Relaxed structures from a DFT study of interstitial H in amorphous In-W oxide (In:W = 14:1)

They can include metastable forms and reference structures, such as a clean host or a free molecule. Learned potentials proposed many of the starting structures, and made any amorphous part.

A periodic cell (HIn56O96W4, charge +1), relaxed in r2SCAN:
157
Lattice="12.7954 0 0 0 12.7954 0 0 0 12.7954" pbc="T T T"
O 1.672 1.53 0.298
O 7.105 2.419 0.254
O 0.23 8.279 0.264
O 5.062 12.637 0.353
O 8.303 12.571 0.389
O 0.355 4.83 0.612
In 1.473 9.914 0.743
O 3.968 9.923 0.745
O 9.784 9.936 0.674
In 1.404 6.625 0.993
O 5.495 6.921 1.135
In 11.139 8.432 1.065
In 5.102 4.664 1.233
In 0.387 0.257 1.346
O 4.163 2.681 1.255
O 11.091 0.307 1.44
In 6.697 0.713 1.378
In 1.883 3.294 1.408
O 9.767 6.623 1.441
In 11.362 4.032 1.635
O 2.941 5.156 1.598
O 9.59 2.886 1.73
O 7.181 4.888 1.735
In 7.965 10.647 1.688
In 7.612 6.931 1.899
O 1.894 11.553 1.886
O 2.214 8.264 2.042
O 12.79 2.57 2.093
In 4.344 8.325 2.094
In 4.258 11.531 2.087
O 11.663 10.478 2.514
O 6.338 11.728 2.563
O 7.494 8.847 2.711
In 8.021 3.393 2.908
O 11.761 8.032 3.038
O 3.474 0.312 3.208
O 6.634 1.784 3.252
O 8.852 11.817 3.329
In 4.426 2.118 3.377
O 4.978 4.323 3.427
In 10.729 12.596 3.398
O 0.172 0.222 3.546
O 11.388 4.839 3.518
In 10.314 6.625 3.523
O 3.952 9.864 3.523
O 2.443 3.108 3.623
In 2.898 5.208 3.724
O 1.18 6.401 3.916
O 3.89 7.088 3.9
H 5.679 4.621 4.027
In 12.587 2.196 4.104
O 8.301 6.559 4.116
W 11.828 9.765 4.148
In 1.909 12.051 4.148
In 2.067 8.308 4.161
O 0.901 10.056 4.253
O 10.656 1.553 4.56
In 7.37 12.488 4.584
In 7.936 8.67 4.829
O 10.07 8.92 4.791
O 8.324 3.599 4.955
O 11.314 11.219 5.021
O 5.385 12.296 5.05
In 12.62 5.566 5.211
In 5.166 10.218 5.167
O 5.973 8.291 5.366
O 0.349 3.506 5.515
O 4.583 2.255 5.568
O 10.699 6.369 5.649
In 4.947 6.559 5.631
O 12.291 8.438 5.702
O 7.33 10.569 5.705
O 1.985 0.862 5.817
In 2.466 2.966 5.832
O 3.196 4.99 5.83
O 3.07 11.219 5.848
In 6.585 2.864 5.995
In 8.738 5.404 5.986
O 6.231 4.997 6.074
O 7.94 1.127 6.166
O 2.246 8.602 6.308
In 9.944 2.011 6.421
In 4.185 0.334 6.467
W 10.711 8.206 6.631
O 8.837 7.737 6.737
O 10.346 3.997 7.053
O 0.444 5.623 7.206
W 2.677 10.015 7.308
O 4.623 10.011 7.343
O 10.599 9.808 7.391
O 11.973 1.512 7.474
O 4.451 6.669 7.633
In 1.052 0.507 7.689
In 12.436 3.707 7.654
O 1.734 3.217 7.828
In 2.484 5.55 7.755
In 6.816 10.78 7.793
O 1.383 11.167 7.883
O 5.811 12.68 7.862
O 8.072 5.325 7.987
O 6.53 2.903 8.127
O 11.171 7.303 8.195
O 3.256 0.818 8.311
In 5.852 4.945 8.29
In 7.596 1.004 8.417
O 8.435 11.832 8.538
O 9.46 1.927 8.606
O 6.906 8.934 8.655
In 8.181 7.281 8.838
In 4.97 8.238 8.892
O 2.91 9.22 8.945
In 9.45 4.064 9.103
O 3.925 4.343 9.095
In 10.148 10.83 9.161
O 2.248 6.532 9.516
In 11.363 1.259 9.603
In 2.629 2.514 9.573
O 11.823 11.96 9.608
In 4.766 0.203 9.716
O 11.617 3.458 9.66
O 6.32 6.496 9.731
O 0.9 1.045 9.766
O 9.583 8.7 9.776
O 9.703 6.054 10.009
W 11.287 7.488 10.114
O 12.499 8.791 10.069
O 5.664 11.178 10.262
O 6.83 0.956 10.431
O 12.379 6.155 10.55
In 1.812 8.166 10.625
In 0.977 11.879 10.713
O 4.365 2.079 10.827
In 3.224 5.281 10.918
O 4.6 8.412 10.936
O 8.292 3.822 10.991
O 1.817 3.738 11.113
O 9.333 11.099 11.074
O 3.141 12.341 11.066
In 6.309 2.962 11.186
In 12.603 4.234 11.368
In 7.345 11.875 11.386
O 10.457 1.118 11.501
O 2.003 10.035 11.46
In 4.223 10.42 11.567
In 5.822 6.968 11.77
In 8.762 9.094 11.766
O 5.169 4.847 11.883
O 10.553 7.679 11.865
In 9.297 5.708 12.087
O 2.599 6.867 12.124
O 10.688 4.169 12.395
O 7.824 7.17 12.359
In 9.196 2.386 12.506
O 7.069 10.056 12.541
O 12.724 11.64 12.52
In 3.584 1.123 12.557
In 10.527 12.014 12.578

A periodic cell (HIn56O96W4, charge +1), relaxed in HSE06:
157
Lattice="12.7954 0 0 0 12.7954 0 0 0 12.7954" pbc="T T T"
O 7.137 2.393 0.244
O 1.681 1.543 0.344
O 0.223 8.299 0.31
O 8.297 12.537 0.408
O 5.051 12.685 0.403
O 0.356 4.837 0.585
O 3.942 9.932 0.745
O 9.812 9.942 0.657
In 1.491 9.909 0.762
In 1.402 6.631 0.952
O 5.486 6.954 1.124
In 11.127 8.425 1.072
O 4.139 2.726 1.25
In 5.057 4.706 1.23
In 0.389 0.252 1.351
O 11.099 0.302 1.448
In 6.718 0.7 1.391
In 1.871 3.307 1.44
O 9.774 6.619 1.447
In 11.358 4.077 1.624
O 2.906 5.181 1.623
O 9.576 2.958 1.715
O 7.127 4.911 1.746
In 7.99 10.64 1.696
In 7.624 6.928 1.877
O 1.88 11.549 1.899
O 12.769 2.616 2.096
O 2.207 8.24 2.056
In 4.317 8.321 2.094
In 4.281 11.53 2.093
O 11.631 10.499 2.556
O 6.358 11.708 2.562
O 7.606 8.823 2.702
In 7.985 3.408 2.878
O 11.732 8.062 3.05
O 3.502 0.303 3.213
O 6.612 1.805 3.208
O 8.857 11.838 3.334
In 4.421 2.128 3.361
O 4.949 4.34 3.421
In 10.737 12.585 3.398
O 0.183 0.252 3.544
O 11.396 4.859 3.513
In 10.33 6.634 3.532
O 4 9.862 3.498
O 2.449 3.121 3.623
In 2.881 5.218 3.748
O 3.862 7.095 3.932
H 5.658 4.624 4.009
O 1.172 6.398 3.999
In 12.524 2.214 4.079
O 8.341 6.549 4.143
In 1.916 12.075 4.146
In 2.037 8.296 4.175
W 11.827 9.783 4.17
O 0.898 10.054 4.244
O 10.64 1.524 4.581
In 7.389 12.469 4.603
In 7.96 8.651 4.821
O 10.082 8.944 4.833
O 8.248 3.634 4.916
O 11.333 11.227 5.047
O 5.421 12.28 5.08
In 12.612 5.53 5.247
In 5.178 10.21 5.156
O 5.992 8.287 5.301
O 0.329 3.473 5.506
O 4.597 2.24 5.554
In 4.969 6.575 5.62
O 10.723 6.373 5.667
O 12.287 8.455 5.714
O 7.348 10.546 5.69
O 2.038 0.832 5.813
In 2.458 2.944 5.815
O 3.166 4.957 5.846
O 3.101 11.201 5.82
In 6.58 2.873 6
In 8.802 5.366 5.975
O 6.165 4.985 6.11
O 7.945 1.135 6.167
O 2.22 8.627 6.322
In 4.212 0.331 6.473
In 9.966 1.934 6.465
W 10.72 8.227 6.644
O 8.865 7.766 6.748
O 10.347 3.941 7.035
O 0.474 5.528 7.235
W 2.682 10.041 7.288
O 4.631 9.998 7.316
O 10.64 9.802 7.431
O 11.939 1.457 7.495
O 4.442 6.716 7.607
In 1.092 0.579 7.688
In 12.434 3.642 7.659
In 2.507 5.63 7.725
O 1.662 2.958 7.79
In 6.855 10.771 7.755
O 1.409 11.205 7.827
O 8.095 5.326 7.947
O 5.829 12.646 7.885
O 6.532 2.908 8.127
O 11.179 7.302 8.195
O 3.309 0.798 8.332
In 5.836 4.942 8.273
In 7.586 0.995 8.424
O 8.463 11.831 8.486
O 9.445 1.917 8.626
O 6.908 8.935 8.636
In 8.178 7.276 8.815
In 4.971 8.267 8.876
O 2.926 9.276 8.939
O 3.863 4.358 9.031
In 9.437 4.053 9.085
In 10.142 10.839 9.174
O 2.259 6.57 9.491
In 11.358 1.239 9.621
In 2.651 2.51 9.557
In 4.775 0.186 9.74
O 11.609 3.433 9.657
O 6.318 6.485 9.695
O 11.798 11.952 9.675
O 0.907 1.019 9.777
O 9.582 8.69 9.787
O 9.691 6.048 9.985
W 11.278 7.48 10.103
O 12.5 8.758 10.079
O 5.649 11.182 10.332
O 6.824 0.934 10.435
O 12.346 6.142 10.534
In 1.819 8.195 10.59
In 0.976 11.904 10.744
O 4.374 2.09 10.833
In 3.201 5.292 10.88
O 4.615 8.407 10.92
O 1.801 3.754 11.047
O 8.284 3.819 10.979
O 9.312 11.108 11.074
O 3.142 12.351 11.102
In 6.322 2.935 11.205
In 12.598 4.234 11.349
In 7.333 11.857 11.424
O 10.446 1.134 11.516
O 1.985 10.038 11.469
In 4.185 10.405 11.567
In 5.828 6.961 11.747
In 8.78 9.096 11.772
O 5.133 4.872 11.871
O 10.552 7.662 11.859
In 9.309 5.723 12.055
O 2.565 6.871 12.08
O 7.823 7.152 12.345
O 10.69 4.194 12.384
In 9.212 2.425 12.501
O 12.72 11.669 12.527
In 3.582 1.147 12.569
O 7.103 10.032 12.564
In 10.527 12.03 12.573

A periodic cell (HIn56O96W4, charge +1), relaxed in r2SCAN:
157
Lattice="12.7954 0 0 0 12.7954 0 0 0 12.7954" pbc="T T T"
O 1.621 1.544 0.327
O 7.085 2.414 0.287
O 0.256 8.286 0.308
O 5.031 12.645 0.427
O 8.281 12.519 0.484
O 0.355 4.895 0.6
O 9.812 9.899 0.696
O 3.934 9.946 0.811
In 1.421 9.945 0.859
In 1.44 6.647 1.026
In 11.162 8.386 1.093
O 4.088 2.676 1.206
O 5.515 6.939 1.159
In 5.108 4.643 1.256
In 0.316 0.316 1.392
In 6.675 0.718 1.421
In 1.813 3.328 1.415
O 11.016 0.245 1.514
O 7.253 4.952 1.526
O 9.843 6.584 1.512
In 11.319 4.229 1.584
O 2.929 5.168 1.602
In 7.981 10.645 1.733
O 9.608 2.972 1.763
In 7.651 6.953 1.904
O 12.662 2.638 2.003
O 1.86 11.6 1.971
O 2.239 8.24 2.144
In 4.367 8.325 2.104
In 4.257 11.537 2.166
O 11.832 10.374 2.479
O 6.353 11.746 2.624
In 7.935 3.492 2.795
O 7.58 8.839 2.751
O 11.887 7.941 3.061
O 3.492 0.312 3.292
O 6.661 1.805 3.349
In 4.338 2.179 3.317
O 5.073 4.232 3.39
O 8.873 11.687 3.446
In 10.73 12.523 3.474
O 0.097 0.369 3.582
O 2.349 3.138 3.608
O 11.429 4.795 3.57
In 10.36 6.642 3.597
O 4.032 9.806 3.585
In 3.124 5.156 3.715
In 12.191 2.384 3.97
O 4.059 7.046 3.999
O 1.415 6.331 4.141
W 11.974 9.692 4.132
O 8.348 6.576 4.204
In 1.831 12.114 4.166
In 2.23 8.274 4.279
O 1.021 10.022 4.287
O 10.442 1.485 4.621
In 7.383 12.473 4.632
O 8.241 3.754 4.829
O 10.192 8.868 4.783
In 8.077 8.755 4.854
O 11.424 11.149 4.988
O 5.415 12.268 5.129
In 5.214 10.195 5.244
In 12.712 5.541 5.251
O 6.156 8.318 5.442
In 6.502 2.817 5.499
O 0.18 3.424 5.527
O 4.468 2.187 5.554
In 5.343 6.519 5.564
In 2.226 2.769 5.738
O 10.822 6.35 5.703
O 12.395 8.413 5.719
O 7.386 10.594 5.777
O 1.952 0.691 5.851
O 3.223 4.698 5.921
O 3.108 11.155 5.877
In 8.963 5.327 5.998
H 4.175 4.416 6.098
O 7.81 1.266 6.246
O 5.793 4.632 6.286
O 2.254 8.547 6.439
In 4.163 0.302 6.504
In 9.921 1.87 6.567
W 10.817 8.246 6.679
O 8.965 7.815 6.777
O 10.293 3.918 7.085
O 0.573 5.482 7.252
W 2.669 10.031 7.347
O 10.748 9.85 7.422
O 4.665 9.981 7.377
O 11.852 1.394 7.542
O 4.51 6.702 7.507
In 12.396 3.627 7.698
In 2.569 5.71 7.747
In 1.008 0.502 7.751
O 1.566 2.797 7.772
O 1.314 11.133 7.836
O 8.006 5.37 7.855
In 6.809 10.797 7.864
O 5.802 12.714 7.934
O 11.273 7.306 8.206
O 3.23 0.7 8.365
In 5.817 4.892 8.407
In 7.518 1.045 8.527
O 8.472 11.878 8.465
O 9.402 1.907 8.704
O 6.915 8.934 8.705
In 8.183 7.291 8.807
In 4.949 8.237 8.902
O 6.672 3.07 8.977
O 3.777 4.34 9.015
O 2.954 9.364 9.039
In 9.281 4.033 9.127
In 10.114 10.831 9.187
O 2.443 6.686 9.509
In 2.6 2.478 9.559
In 11.334 1.23 9.693
O 11.579 3.422 9.675
O 6.31 6.495 9.736
O 11.773 11.924 9.746
In 4.727 0.151 9.79
O 0.857 1.001 9.847
O 9.617 8.701 9.787
O 9.669 6.053 9.942
W 11.301 7.475 10.135
O 12.506 8.781 10.133
O 5.625 11.116 10.305
O 12.405 6.133 10.506
O 6.8 0.834 10.552
In 1.816 8.205 10.683
O 4.311 2.056 10.828
In 0.947 11.876 10.81
In 3.208 5.279 10.923
O 4.603 8.395 10.967
In 6.327 2.932 11.113
O 1.786 3.753 11.061
O 8.355 3.861 11.125
O 9.264 11.088 11.1
O 3.114 12.314 11.145
In 12.587 4.224 11.357
In 7.273 11.813 11.498
O 10.438 1.105 11.587
O 1.962 10.042 11.565
In 4.168 10.384 11.608
In 5.825 6.955 11.794
In 8.772 9.079 11.788
O 5.132 4.857 11.884
O 10.563 7.609 11.881
In 9.239 5.669 12.038
O 2.576 6.859 12.127
O 10.71 4.21 12.373
O 7.843 7.183 12.372
In 3.545 1.124 12.579
In 9.204 2.404 12.572
O 7.066 9.996 12.623
O 12.699 11.646 12.61
In 10.501 11.982 12.61

A periodic cell (HIn56O96W4, charge +1), relaxed in HSE06:
157
Lattice="12.7954 0 0 0 12.7954 0 0 0 12.7954" pbc="T T T"
O 7.101 2.402 0.236
O 1.632 1.534 0.364
O 0.249 8.302 0.378
O 8.277 12.511 0.487
O 5.033 12.685 0.459
O 0.361 4.865 0.597
O 9.821 9.927 0.687
O 3.918 9.946 0.803
In 1.51 9.899 0.859
In 1.427 6.633 0.999
In 11.152 8.425 1.121
O 4.072 2.697 1.204
O 5.512 6.972 1.153
In 5.08 4.666 1.265
In 0.332 0.271 1.384
In 6.698 0.736 1.417
In 1.815 3.318 1.435
O 11.038 0.261 1.518
O 9.815 6.663 1.526
In 11.336 4.187 1.605
O 7.209 4.973 1.57
O 2.901 5.172 1.615
O 9.583 3.003 1.738
In 7.995 10.653 1.742
In 7.653 6.973 1.874
O 1.853 11.57 1.96
O 12.679 2.641 2.051
O 2.257 8.201 2.146
In 4.363 8.324 2.123
In 4.296 11.54 2.158
O 11.712 10.426 2.561
O 6.378 11.767 2.618
In 7.937 3.52 2.799
O 7.621 8.839 2.751
O 11.859 7.994 3.091
O 3.507 0.303 3.277
O 6.645 1.851 3.308
In 4.334 2.183 3.305
O 5.025 4.245 3.387
O 8.876 11.72 3.449
O 11.415 4.845 3.549
O 4.083 9.829 3.548
In 10.742 12.502 3.464
O 0.129 0.319 3.571
O 2.354 3.127 3.622
In 10.362 6.665 3.593
In 3.099 5.153 3.722
In 12.263 2.294 3.999
O 4.008 7.051 4.031
O 1.383 6.299 4.163
O 8.377 6.578 4.229
W 11.942 9.724 4.183
In 1.865 12.093 4.156
In 2.157 8.234 4.269
O 1.001 10.006 4.259
O 10.494 1.456 4.639
In 7.388 12.454 4.641
O 8.228 3.769 4.826
O 10.18 8.904 4.836
In 8.071 8.719 4.854
O 11.442 11.174 5.056
O 5.434 12.252 5.146
In 5.217 10.183 5.231
In 12.679 5.498 5.253
O 6.141 8.299 5.402
O 4.49 2.173 5.545
In 6.502 2.83 5.492
O 0.193 3.398 5.519
In 5.291 6.529 5.587
In 2.246 2.76 5.745
O 10.825 6.366 5.709
O 1.966 0.689 5.85
O 12.376 8.444 5.751
O 7.384 10.567 5.759
O 3.227 4.683 5.931
O 3.117 11.152 5.857
In 8.977 5.328 5.996
H 4.177 4.412 6.099
O 7.812 1.274 6.226
O 5.789 4.646 6.293
O 2.245 8.573 6.407
In 4.186 0.297 6.507
In 9.931 1.868 6.56
W 10.807 8.25 6.699
O 8.965 7.809 6.794
O 10.313 3.907 7.072
O 0.577 5.439 7.237
W 2.683 10.029 7.323
O 4.659 9.976 7.355
O 4.479 6.707 7.519
O 10.733 9.834 7.457
O 11.866 1.397 7.551
In 1.027 0.503 7.748
In 12.409 3.601 7.701
O 1.582 2.784 7.77
In 2.561 5.678 7.756
In 6.84 10.788 7.827
O 1.356 11.141 7.822
O 8.03 5.352 7.854
O 5.816 12.682 7.944
O 11.267 7.31 8.219
O 3.264 0.708 8.362
In 5.822 4.88 8.409
O 8.483 11.873 8.442
In 7.522 1.032 8.52
O 9.396 1.913 8.68
O 6.91 8.931 8.671
In 8.181 7.287 8.802
In 4.961 8.237 8.89
O 6.64 3.051 8.98
O 3.782 4.341 9.023
O 2.958 9.334 9.002
In 9.309 4.038 9.112
In 10.112 10.847 9.199
O 2.383 6.644 9.506
In 2.616 2.474 9.555
In 11.336 1.23 9.688
O 11.584 3.416 9.676
O 6.315 6.494 9.713
O 11.769 11.939 9.734
In 4.732 0.136 9.796
O 0.875 0.988 9.831
O 9.61 8.703 9.804
O 9.668 6.066 9.931
W 11.287 7.483 10.14
O 12.508 8.76 10.137
O 5.61 11.119 10.356
O 6.803 0.809 10.533
O 12.357 6.133 10.522
In 1.82 8.206 10.636
O 4.313 2.041 10.833
In 0.946 11.892 10.823
In 3.186 5.278 10.921
O 4.608 8.381 10.949
O 1.77 3.752 11.029
In 6.338 2.9 11.094
O 8.37 3.878 11.097
O 9.263 11.102 11.102
O 3.11 12.311 11.16
In 12.583 4.232 11.355
O 1.955 10.027 11.549
In 7.274 11.806 11.511
O 10.423 1.132 11.574
In 4.146 10.365 11.599
In 5.825 6.946 11.781
In 8.788 9.09 11.802
O 5.1 4.889 11.895
O 10.561 7.625 11.885
In 9.256 5.69 12.011
O 2.532 6.864 12.1
O 7.84 7.173 12.348
O 10.714 4.243 12.394
In 9.208 2.449 12.546
In 3.545 1.13 12.585
O 7.095 9.996 12.636
O 12.673 11.678 12.582
In 10.49 12.021 12.611

A periodic cell (HIn56O96W4, charge +1), relaxed in r2SCAN:
157
Lattice="12.7954 0 0 0 12.7954 0 0 0 12.7954" pbc="T T T"
O 0.275 8.311 0.224
O 1.653 1.54 0.311
O 7.103 2.431 0.271
O 5.096 12.646 0.362
O 8.303 12.545 0.459
O 0.321 4.898 0.649
O 9.806 9.961 0.627
In 1.493 9.943 0.787
O 3.974 9.926 0.76
In 11.176 8.466 0.989
In 1.392 6.658 1.069
O 5.511 6.955 1.123
O 4.111 2.703 1.189
In 5.092 4.696 1.249
In 0.371 0.261 1.326
O 11.069 0.33 1.405
In 6.703 0.731 1.413
In 1.83 3.335 1.379
O 7.251 4.984 1.464
O 9.813 6.738 1.45
O 2.927 5.175 1.577
In 11.323 4.119 1.689
In 7.999 10.654 1.725
O 9.587 2.91 1.762
In 7.655 6.987 1.86
O 1.954 11.606 1.878
O 12.736 2.632 2.093
O 2.23 8.293 2.088
In 4.36 8.32 2.106
In 4.297 11.531 2.105
O 11.715 10.549 2.465
O 6.37 11.756 2.599
In 7.884 3.491 2.709
O 7.535 8.857 2.758
O 11.931 8.104 2.956
O 3.568 0.327 3.246
O 6.622 1.822 3.309
In 4.36 2.221 3.307
O 5.072 4.295 3.408
O 8.872 11.8 3.393
In 10.724 12.628 3.364
O 0.189 0.245 3.501
In 10.424 6.822 3.502
O 4.035 9.851 3.543
O 2.371 3.121 3.627
O 11.306 4.909 3.59
In 3.054 5.176 3.701
O 1.274 6.358 3.892
O 3.951 7.097 3.967
In 12.589 2.193 4.088
O 8.44 6.569 4.136
W 11.927 9.837 4.095
In 1.947 12.105 4.131
In 2.107 8.285 4.209
O 0.998 10.097 4.19
O 10.664 1.527 4.603
In 7.348 12.449 4.603
O 8.26 3.706 4.731
O 10.176 8.948 4.729
In 8.002 8.625 4.868
O 11.398 11.27 4.987
O 5.404 12.198 5.143
In 12.723 5.538 5.182
In 5.212 10.093 5.219
In 6.531 2.89 5.527
O 0.317 3.478 5.533
O 6.063 8.148 5.478
O 4.544 2.231 5.579
In 5.068 6.366 5.624
In 9.245 5.206 5.726
O 10.892 6.476 5.657
O 12.397 8.547 5.658
O 7.347 10.514 5.711
O 1.991 0.834 5.78
In 2.445 2.961 5.846
O 3.188 4.972 5.864
O 3.061 11.196 5.874
O 7.838 1.281 6.202
O 2.22 8.584 6.365
In 4.179 0.314 6.474
In 9.979 1.817 6.507
O 6.142 4.755 6.473
W 10.832 8.338 6.627
O 8.98 7.963 6.754
O 10.375 3.871 6.992
H 7.368 5.146 7.155
O 0.469 5.548 7.218
W 2.647 10.035 7.325
O 10.823 9.929 7.408
O 4.637 9.999 7.354
O 11.902 1.397 7.521
O 8.248 5.417 7.617
O 4.431 6.682 7.631
In 1.074 0.552 7.683
In 12.426 3.647 7.669
In 2.461 5.748 7.729
O 1.599 2.863 7.808
In 6.83 10.831 7.796
O 1.343 11.169 7.895
O 5.819 12.741 7.908
O 11.258 7.363 8.155
O 3.247 0.741 8.33
O 8.505 11.918 8.344
In 7.538 1.072 8.483
In 5.549 4.867 8.535
O 9.425 1.927 8.64
In 8.201 7.328 8.721
O 6.932 8.98 8.674
In 4.982 8.289 8.854
O 6.701 3.165 8.962
O 2.922 9.272 8.974
In 9.346 4.026 9.108
O 3.624 4.332 9.081
In 10.103 10.866 9.149
In 2.543 2.459 9.634
O 6.395 6.465 9.649
O 2.203 6.579 9.559
In 11.368 1.239 9.657
O 11.575 3.446 9.658
O 9.604 8.728 9.734
In 4.733 0.173 9.761
O 0.865 0.997 9.81
O 11.755 11.933 9.777
O 9.626 6.061 9.868
W 11.278 7.509 10.069
O 12.495 8.798 10.104
O 5.634 11.132 10.268
O 6.816 0.863 10.502
O 12.322 6.137 10.496
In 1.775 8.187 10.687
In 0.963 11.853 10.743
O 4.325 2.07 10.816
O 4.617 8.368 10.906
In 3.106 5.285 10.988
O 9.221 11.12 11.041
In 6.359 2.945 11.105
O 8.395 3.867 11.099
O 3.129 12.33 11.115
O 1.733 3.72 11.167
In 12.539 4.255 11.393
O 10.436 1.127 11.524
O 2.008 10.045 11.49
In 7.247 11.851 11.506
In 4.198 10.371 11.565
In 5.832 6.934 11.738
In 8.743 9.108 11.735
O 5.108 4.877 11.838
O 10.524 7.65 11.816
In 9.256 5.703 12.012
O 2.57 6.894 12.172
O 7.829 7.201 12.308
O 10.695 4.231 12.444
In 10.514 12.005 12.539
In 3.581 1.122 12.575
In 9.228 2.412 12.553
O 7.058 10.022 12.614
O 12.723 11.609 12.557

A periodic cell (HIn56O96W4, charge +1), relaxed in HSE06:
157
Lattice="12.7954 0 0 0 12.7954 0 0 0 12.7954" pbc="T T T"
O 7.124 2.414 0.208
O 0.262 8.33 0.295
O 1.656 1.546 0.356
O 5.076 12.689 0.405
O 8.296 12.527 0.458
O 0.326 4.889 0.632
O 9.823 9.973 0.63
In 1.543 9.914 0.803
O 3.955 9.934 0.761
In 1.392 6.656 1.029
In 11.166 8.477 1.021
O 5.508 6.987 1.118
O 4.096 2.731 1.185
In 0.375 0.244 1.335
In 5.063 4.722 1.254
O 11.081 0.332 1.432
In 6.719 0.744 1.396
In 1.826 3.338 1.414
O 7.208 4.996 1.506
O 9.808 6.772 1.471
O 2.9 5.189 1.592
O 9.569 2.968 1.728
In 11.327 4.133 1.679
In 8.01 10.655 1.73
In 7.659 6.996 1.831
O 1.935 11.589 1.885
O 12.729 2.665 2.118
O 2.243 8.259 2.098
In 4.354 8.32 2.122
In 4.322 11.541 2.108
O 11.66 10.562 2.526
O 6.393 11.772 2.589
In 7.887 3.514 2.719
O 7.59 8.846 2.752
O 11.905 8.126 2.994
O 3.578 0.324 3.244
O 6.616 1.856 3.255
In 4.364 2.229 3.292
O 5.036 4.309 3.399
O 8.877 11.811 3.399
In 10.735 12.604 3.378
O 0.204 0.251 3.508
In 10.423 6.82 3.512
O 4.1 9.866 3.511
O 2.385 3.124 3.629
O 11.303 4.922 3.577
In 3.045 5.18 3.715
O 1.26 6.335 3.943
O 3.922 7.104 3.998
In 12.556 2.183 4.085
W 11.918 9.841 4.134
In 1.957 12.107 4.124
O 8.462 6.563 4.161
In 2.061 8.251 4.21
O 0.989 10.078 4.186
O 10.661 1.496 4.622
In 7.35 12.429 4.594
O 8.241 3.722 4.736
O 10.172 8.96 4.774
In 8.005 8.602 4.864
O 11.42 11.268 5.031
In 12.702 5.505 5.198
In 5.219 10.082 5.212
O 5.429 12.184 5.164
O 6.065 8.136 5.441
In 6.53 2.897 5.541
O 0.314 3.451 5.523
O 4.563 2.217 5.565
In 5.061 6.37 5.635
In 9.243 5.21 5.737
O 10.894 6.472 5.667
O 12.382 8.557 5.69
O 7.352 10.494 5.694
O 2.019 0.821 5.791
In 2.448 2.943 5.828
O 3.081 11.186 5.847
O 3.189 4.946 5.872
O 7.836 1.288 6.2
O 2.213 8.601 6.35
In 4.198 0.31 6.474
In 9.979 1.814 6.515
O 6.135 4.76 6.483
W 10.821 8.337 6.641
O 8.979 7.943 6.765
O 10.386 3.861 6.985
H 7.379 5.132 7.175
O 0.478 5.5 7.218
W 2.654 10.04 7.294
O 4.633 9.984 7.328
O 10.796 9.908 7.432
O 11.908 1.397 7.531
O 8.255 5.395 7.624
O 4.426 6.684 7.628
In 1.087 0.551 7.682
In 12.441 3.613 7.665
In 2.465 5.721 7.723
O 1.614 2.838 7.793
In 6.86 10.82 7.758
O 1.357 11.175 7.836
O 5.828 12.703 7.921
O 11.255 7.367 8.165
O 3.273 0.732 8.332
O 8.511 11.905 8.346
In 7.537 1.054 8.48
In 5.547 4.867 8.537
O 9.413 1.93 8.629
O 6.92 8.979 8.645
In 8.194 7.332 8.72
In 4.978 8.293 8.838
O 2.924 9.294 8.95
O 6.641 3.138 8.964
In 9.393 4.026 9.095
O 3.627 4.334 9.077
In 10.11 10.877 9.163
O 2.207 6.581 9.53
In 2.56 2.455 9.617
O 6.397 6.467 9.635
In 11.374 1.236 9.659
O 11.58 3.437 9.652
In 4.733 0.155 9.771
O 0.88 0.992 9.798
O 9.629 6.071 9.846
O 9.601 8.726 9.752
O 11.763 11.945 9.755
W 11.272 7.511 10.07
O 12.499 8.775 10.111
O 5.614 11.138 10.329
O 6.818 0.833 10.486
O 12.291 6.133 10.491
In 1.795 8.204 10.628
O 4.322 2.054 10.818
In 0.961 11.882 10.774
O 4.618 8.368 10.888
In 3.089 5.29 10.969
In 6.367 2.908 11.078
O 1.72 3.728 11.116
O 8.41 3.878 11.058
O 9.239 11.126 11.05
O 3.116 12.334 11.136
In 12.541 4.263 11.383
O 10.432 1.149 11.524
O 1.987 10.039 11.493
In 7.261 11.832 11.504
In 4.166 10.363 11.568
In 5.829 6.939 11.728
O 5.071 4.917 11.845
O 10.526 7.647 11.818
In 8.772 9.111 11.754
In 9.261 5.714 11.963
O 2.523 6.902 12.126
O 7.83 7.186 12.294
O 10.699 4.265 12.435
In 9.235 2.458 12.525
O 12.697 11.656 12.546
In 3.571 1.141 12.582
O 7.096 10.013 12.62
In 10.503 12.038 12.558
